Relaxed surfaces of MoSi2 (I4/mmm)

Miller indices refer to the conventional cell with roughly a = 3.2 Å, c = 7.9 Å. A slab's termination, or an adsorbate's site, needn't be the most stable one. Unless it was free, the lattice is the bulk crystal's, which may come from another functional.

A (110) slab (4 Mo and 8 Si atoms), relaxed in RPBE:
12
Lattice="4.5648 0 0 -2.278 3.9558 0 0 0 21.4338" pbc="T T F"
Si 2.253 1.337 7.296
Si 0.034 2.619 7.296
Mo 0 0 7.384
Si 3.435 0.653 9.556
Mo 1.143 1.978 9.591
Si -1.148 3.303 9.556
Mo 0 0 11.842
Si 2.273 1.325 11.878
Si 0.014 2.631 11.878
Mo 1.143 1.978 14.05
Si 3.455 0.641 14.138
Si -1.169 3.314 14.138

A (110) slab with N added as an adsorbate (12 Mo, 1 N and 24 Si atoms), relaxed in RPBE with the first 18 atoms held:
37
Lattice="-6.8428 3.9558 0 -0.0088 -7.9115 0 0 0 21.4338" pbc="T T F"
Si -4.599 -2.619 6.046
Si -0.034 -2.619 6.046
Si -6.818 -1.337 6.046
Si -2.253 -1.337 6.046
Si -2.312 1.337 6.046
Si -4.531 2.619 6.046
Mo -2.287 -3.956 6.134
Mo -4.565 0 6.134
Mo 0 0 6.134
Si -1.157 -4.609 8.306
Si -3.416 -3.303 8.306
Mo -5.708 -1.978 8.341
Mo -1.143 -1.978 8.341
Si -3.435 -0.653 8.306
Si -5.694 0.653 8.306
Si -1.13 0.653 8.306
Mo -3.421 1.978 8.341
Si -5.713 3.303 8.306
Mo -0.01 -7.91 10.585
Si -4.561 -5.263 10.611
Mo -2.282 -3.951 10.601
Si -4.571 -2.633 10.638
Si -0.011 -2.619 10.619
Si -6.844 -1.333 10.617
Si -2.283 -1.319 10.637
Mo -4.573 0 10.601
Si -2.294 1.311 10.612
Mo -3.433 -5.929 12.778
Mo -5.741 -1.951 12.801
Mo -1.117 -1.994 12.803
Si -1.3 -4.746 12.863
Si -5.725 -4.549 12.888
Si -3.444 -3.319 12.927
Si -3.412 -0.629 12.928
Si -1.131 0.602 12.887
Si -5.555 0.794 12.862
N -0.007 -3.951 13.741

A (110) slab with N added as an adsorbate (12 Mo, 1 N and 24 Si atoms), relaxed in RPBE with the first 18 atoms held:
37
Lattice="-6.8428 3.9558 0 -0.0088 -7.9115 0 0 0 21.4338" pbc="T T F"
Si -4.599 -2.619 6.046
Si -0.034 -2.619 6.046
Si -6.818 -1.337 6.046
Si -2.253 -1.337 6.046
Si -2.312 1.337 6.046
Si -4.531 2.619 6.046
Mo -2.287 -3.956 6.134
Mo -4.565 0 6.134
Mo 0 0 6.134
Si -1.157 -4.609 8.306
Si -3.416 -3.303 8.306
Mo -5.708 -1.978 8.341
Mo -1.143 -1.978 8.341
Si -3.435 -0.653 8.306
Si -5.694 0.653 8.306
Si -1.13 0.653 8.306
Mo -3.421 1.978 8.341
Si -5.713 3.303 8.306
Mo -2.287 -3.955 10.609
Mo -6.847 -3.948 10.587
Si -4.586 -2.627 10.597
Si -0.009 -2.628 10.637
Si -6.831 -1.329 10.597
Si -2.273 -1.319 10.637
Mo -4.569 -0.008 10.587
Si -2.292 1.319 10.637
Si -4.556 2.628 10.637
Mo -3.418 -5.914 12.812
Mo -5.708 -1.978 12.808
Mo -1.154 -1.998 12.812
Si -1.093 -4.646 12.885
Si -3.48 -3.266 12.885
Si -3.453 -0.627 12.891
Si -1.111 0.626 12.892
Si -5.662 0.651 12.892
Si -5.745 3.305 12.891
N -2.287 -3.956 14.029

A (110) slab with O added as an adsorbate (12 Mo, 1 O and 24 Si atoms), relaxed in RPBE with the first 18 atoms held:
37
Lattice="-6.8428 3.9558 0 -0.0088 -7.9115 0 0 0 21.4338" pbc="T T F"
Si -4.599 -2.619 6.046
Si -0.034 -2.619 6.046
Si -6.818 -1.337 6.046
Si -2.253 -1.337 6.046
Si -2.312 1.337 6.046
Si -4.531 2.619 6.046
Mo -2.287 -3.956 6.134
Mo -4.565 0 6.134
Mo 0 0 6.134
Si -1.157 -4.609 8.306
Si -3.416 -3.303 8.306
Mo -5.708 -1.978 8.341
Mo -1.143 -1.978 8.341
Si -3.435 -0.653 8.306
Si -5.694 0.653 8.306
Si -1.13 0.653 8.306
Mo -3.421 1.978 8.341
Si -5.713 3.303 8.306
Mo -6.843 -3.941 10.576
Mo -2.282 -3.948 10.639
Si -4.585 -2.624 10.613
Si -0.005 -2.619 10.63
Si -6.829 -1.327 10.613
Si -2.267 -1.312 10.63
Mo -4.573 -0.014 10.591
Si -2.296 1.316 10.62
Si -4.557 2.623 10.62
Mo -5.728 -2.012 12.823
Mo -1.134 -1.962 12.797
Mo -3.458 1.915 12.768
Si -1.149 -4.654 12.887
Si -3.46 -3.318 12.887
Si -3.461 -0.667 12.899
Si -5.694 0.624 12.899
Si -1.145 0.617 12.863
Si -5.737 3.271 12.863
O -2.094 -3.623 14.078

A (110) slab with O added as an adsorbate (12 Mo, 1 O and 24 Si atoms), relaxed in RPBE with the first 18 atoms held:
37
Lattice="-6.8428 3.9558 0 -0.0088 -7.9115 0 0 0 21.4338" pbc="T T F"
Si -4.599 -2.619 6.046
Si -0.034 -2.619 6.046
Si -6.818 -1.337 6.046
Si -2.253 -1.337 6.046
Si -2.312 1.337 6.046
Si -4.531 2.619 6.046
Mo -2.287 -3.956 6.134
Mo -4.565 0 6.134
Mo 0 0 6.134
Si -1.157 -4.609 8.306
Si -3.416 -3.303 8.306
Mo -5.708 -1.978 8.341
Mo -1.143 -1.978 8.341
Si -3.435 -0.653 8.306
Si -5.694 0.653 8.306
Si -1.13 0.653 8.306
Mo -3.421 1.978 8.341
Si -5.713 3.303 8.306
Mo -2.289 -3.955 10.637
Mo -6.846 -3.941 10.589
Si -4.592 -2.623 10.605
Si -0.009 -2.62 10.627
Si -6.828 -1.331 10.604
Si -2.269 -1.313 10.626
Mo -4.575 -0.012 10.589
Si -2.299 1.315 10.627
Si -4.56 2.622 10.626
Mo -5.711 -1.976 12.823
Mo -1.129 -1.947 12.786
Mo -3.441 1.95 12.786
Si -1.117 -4.632 12.857
Si -3.46 -3.277 12.858
Si -3.435 -0.637 12.886
Si -1.135 0.64 12.886
Si -5.685 0.664 12.886
Si -5.727 3.295 12.886
O -2.287 -3.956 14.072

A (110) slab with O added as an adsorbate (12 Mo, 1 O and 24 Si atoms), relaxed in RPBE with the first 18 atoms held:
37
Lattice="-6.8428 3.9558 0 -0.0088 -7.9115 0 0 0 21.4338" pbc="T T F"
Si -4.599 -2.619 6.046
Si -0.034 -2.619 6.046
Si -6.818 -1.337 6.046
Si -2.253 -1.337 6.046
Si -2.312 1.337 6.046
Si -4.531 2.619 6.046
Mo -2.287 -3.956 6.134
Mo -4.565 0 6.134
Mo 0 0 6.134
Si -1.157 -4.609 8.306
Si -3.416 -3.303 8.306
Mo -5.708 -1.978 8.341
Mo -1.143 -1.978 8.341
Si -3.435 -0.653 8.306
Si -5.694 0.653 8.306
Si -1.13 0.653 8.306
Mo -3.421 1.978 8.341
Si -5.713 3.303 8.306
Mo -2.287 -3.956 10.62
Mo -6.839 -3.934 10.601
Si -4.584 -2.628 10.616
Si -0.011 -2.63 10.618
Si -6.833 -1.328 10.616
Si -2.274 -1.322 10.618
Mo -4.577 -0.022 10.601
Si -2.291 1.322 10.618
Si -4.554 2.63 10.618
Mo -1.138 -1.968 12.772
Mo -3.427 1.968 12.772
Si -1.19 -4.59 12.897
Si -3.384 -3.321 12.897
Si -3.41 -0.611 12.887
Si -1.155 0.611 12.887
Si -5.67 0.696 12.887
Si -5.737 3.259 12.887
Mo -5.708 -1.978 13.253
O -5.708 -1.978 14.974
